Relaxed structures: Pnma LaAsTe(001) on F-43m ZnS(110)

3 cells of LaAsTe(001) on 5 of ZnS(110), with [1-10] along [1-11]; the film is strained by +4.1% and −1.2% in the plane and −0.9% along its normal. The learned potential PET-MAD placed the film on the substrate, for up to three pairs of terminations. DFT then relaxed up to 6 Å on each side of the interface, with the rest of the substrate held and the rest of the film rigid, and the same atoms of each slab alone.

The strained slab of Pnma LaAsTe(001) alone (30 As, 30 La and 30 Te atoms), relaxed in r2SCAN+rVV10:
90
Lattice="-7.595 5.3705 0 -3.7975 -10.7409 0 0 0 38.4" pbc="T T F"
Te -3.552 -9.438 7.252
Te -7.349 -2.278 7.251
Te -3.552 -0.488 7.251
La -8.261 -5.189 7.736
La -4.464 -3.399 7.736
La -0.666 -1.609 7.736
As -6.833 -7.964 8.367
As -3.035 -6.174 8.367
As -6.833 0.987 8.367
As -5.507 -5.91 9.321
As -1.709 -4.119 9.322
As -5.507 3.041 9.322
La -4.156 -8.438 10.445
La -7.953 -1.278 10.445
La -4.156 0.512 10.445
Te -8.719 -4.336 10.661
Te -4.921 -2.546 10.661
Te -1.124 -0.756 10.661
Te -6.746 -8.063 12.516
Te -2.949 -6.273 12.516
La -6.044 -4.92 12.456
La -2.246 -3.13 12.456
Te -6.746 0.887 12.516
La -6.044 4.03 12.456
As -3.595 -9.483 13.665
As -7.392 -2.322 13.665
As -3.595 -0.532 13.665
As -8.69 -4.459 14.463
As -4.893 -2.669 14.463
As -1.095 -0.878 14.463
Te -5.54 -5.878 15.614
Te -1.743 -4.088 15.614
Te -5.54 3.073 15.614
La -10.043 -1.86 15.674
La -6.245 -0.07 15.674
La -2.448 1.72 15.674
La -8.143 -5.441 17.59
La -4.345 -3.651 17.59
La -8.143 3.51 17.59
Te -3.64 -9.459 17.651
Te -7.438 -2.298 17.651
Te -3.64 -0.508 17.651
As -6.789 -8.037 18.803
As -2.992 -6.247 18.803
As -6.789 0.914 18.803
As -5.499 -5.902 19.599
As -1.701 -4.112 19.599
As -5.499 3.049 19.599
Te -8.644 -4.483 20.746
Te -4.846 -2.693 20.746
Te -1.049 -0.903 20.746
La -4.145 -8.499 20.807
La -7.942 -1.339 20.807
La -4.145 0.452 20.807
La -6.044 -4.92 22.725
La -2.246 -3.13 22.725
La -6.044 4.03 22.725
Te -6.746 -8.063 22.785
Te -2.949 -6.273 22.785
Te -6.746 0.887 22.785
As -3.595 -9.483 23.934
As -7.392 -2.322 23.934
As -3.595 -0.532 23.934
As -8.69 -4.459 24.731
As -4.893 -2.669 24.731
As -1.095 -0.878 24.731
Te -5.54 -5.878 25.883
Te -1.743 -4.088 25.883
La -10.043 -1.86 25.942
La -6.245 -0.07 25.942
La -2.448 1.72 25.942
Te -5.54 3.073 25.883
Te -3.574 -9.612 27.708
Te -7.372 -2.451 27.708
Te -3.574 -0.661 27.708
La -8.146 -5.506 27.983
La -4.348 -3.716 27.983
La -8.146 3.444 27.983
As -6.783 -7.995 29.098
As -2.985 -6.205 29.098
As -6.783 0.955 29.098
As -5.46 -6.017 30.028
As -1.663 -4.227 30.028
As -5.46 2.933 30.028
La -4.019 -8.72 30.626
La -7.817 -1.559 30.626
La -4.019 0.231 30.626
Te -8.767 -4.419 31.219
Te -4.97 -2.629 31.219
Te -1.172 -0.839 31.219
